Relaxed surfaces of Ni2MnGa (I4/mmm)

Miller indices refer to the conventional cell with roughly a = 3.9 Å, c = 6.4 Å. A slab's termination, or an adsorbate's site, needn't be the most stable one. Unless it was free, the lattice is the bulk crystal's, which may come from another functional.

A (112) slab (4 Ga, 4 Mn and 8 Ni atoms, net moment 17.2 μB), relaxed in RPBE:
16
Lattice="4.344 0 0 0 5.4555 0 0 0 20.6487" pbc="T T F"
Ga 0.163 2.728 7.011
Mn 0.184 0 7.054
Ni 2.346 1.414 7.257
Ni 2.346 4.041 7.257
Ni 0.459 1.371 9.215
Ni 0.459 4.084 9.215
Ga 2.668 0 9.28
Mn 2.664 2.728 9.323
Mn 0.885 0 11.326
Ni 3.09 1.356 11.434
Ga 0.882 2.728 11.369
Ni 3.09 4.099 11.434
Ni 1.204 1.313 13.392
Ni 1.204 4.142 13.392
Ga 3.386 0 13.638
Mn 3.365 2.728 13.595

A (112) slab with C added as an adsorbate (1 C, 8 Ga, 8 Mn and 16 Ni atoms, net moment 33.3 μB), relaxed in RPBE with the first 16 atoms held:
33
Lattice="4.344 5.4555 0 -4.344 5.4555 0 0 0 20.6487" pbc="T T F"
Ga 0.163 2.728 5.761
Mn -4.16 5.456 5.804
Mn 0.184 5.456 5.804
Ga 0.163 8.183 5.761
Ni -1.998 4.041 6.007
Ni 2.346 4.041 6.007
Ni -1.998 6.87 6.007
Ni 2.346 6.87 6.007
Ni 0.459 1.371 7.965
Ni 0.459 4.084 7.965
Ga -1.676 5.456 8.03
Ga 2.668 5.456 8.03
Ni 0.459 6.827 7.965
Ni 0.459 9.54 7.965
Mn -1.68 2.728 8.073
Mn -1.68 8.183 8.073
Ga 0.814 2.728 10.132
Mn -3.504 5.427 10.096
Mn 0.84 5.484 10.096
Ga 0.859 8.183 10.083
Ni -1.288 4.107 10.182
Ni 3.003 4.07 10.19
Ni -1.341 6.841 10.19
Ni 3.056 6.804 10.182
Ni 0.435 6.923 12.14
Ni 0.435 9.443 12.14
Ni 0.413 1.005 12.304
Ni 0.413 4.451 12.304
Ga -1.755 5.457 12.339
Ga 2.589 5.454 12.339
Mn -1.544 2.728 12.373
Mn -1.922 8.183 12.437
C 0.462 2.728 12.827

A (112) slab with O added as an adsorbate (8 Ga, 8 Mn, 16 Ni and 1 O atoms, net moment 34.4 μB), relaxed in RPBE with the first 16 atoms held:
33
Lattice="4.344 5.4555 0 -4.344 5.4555 0 0 0 20.6487" pbc="T T F"
Ga 0.163 2.728 5.761
Mn -4.16 5.456 5.804
Mn 0.184 5.456 5.804
Ga 0.163 8.183 5.761
Ni -1.998 4.041 6.007
Ni 2.346 4.041 6.007
Ni -1.998 6.87 6.007
Ni 2.346 6.87 6.007
Ni 0.459 1.371 7.965
Ni 0.459 4.084 7.965
Ga -1.676 5.456 8.03
Ga 2.668 5.456 8.03
Ni 0.459 6.827 7.965
Ni 0.459 9.54 7.965
Mn -1.68 2.728 8.073
Mn -1.68 8.183 8.073
Ga 0.836 2.728 10.091
Mn 0.872 5.426 10.082
Mn -3.472 5.485 10.082
Ga 0.884 8.183 10.106
Ni -1.295 4.091 10.19
Ni 3.103 4.063 10.201
Ni -1.241 6.848 10.201
Ni 3.049 6.82 10.19
Ni 1.239 4.028 12.123
Ni -3.105 6.883 12.123
Ni -3.114 4.356 12.2
Ni 1.23 6.556 12.2
Ga -0.926 5.45 12.327
Ga 3.418 5.461 12.327
Mn -1.129 2.728 12.498
Mn -0.76 8.183 12.529
O 1.281 8.183 13.226

A (112) slab (8 Ga, 8 Mn and 16 Ni atoms, net moment 34.5 μB), relaxed in RPBE with the first 16 atoms held:
32
Lattice="4.344 5.4555 0 -4.344 5.4555 0 0 0 20.6487" pbc="T T F"
Ga 0.163 2.728 5.761
Mn -4.16 5.456 5.804
Mn 0.184 5.456 5.804
Ga 0.163 8.183 5.761
Ni -1.998 4.041 6.007
Ni 2.346 4.041 6.007
Ni -1.998 6.87 6.007
Ni 2.346 6.87 6.007
Ni 0.459 1.371 7.965
Ni 0.459 4.084 7.965
Ga -1.676 5.456 8.03
Ga 2.668 5.456 8.03
Ni 0.459 6.827 7.965
Ni 0.459 9.54 7.965
Mn -1.68 2.728 8.073
Mn -1.68 8.183 8.073
Ga 0.887 2.728 10.119
Mn -3.453 5.456 10.075
Mn 0.891 5.455 10.075
Ga 0.888 8.183 10.12
Ni -1.248 4.1 10.185
Ni 3.096 4.099 10.185
Ni -1.248 6.812 10.185
Ni 3.096 6.811 10.185
Ni -3.116 4.144 12.143
Ni 1.227 4.144 12.142
Ni -3.117 6.768 12.142
Ni 1.228 6.767 12.143
Mn -0.957 2.728 12.346
Mn -0.957 8.183 12.346
Ga -0.935 5.456 12.393
Ga 3.409 5.455 12.393
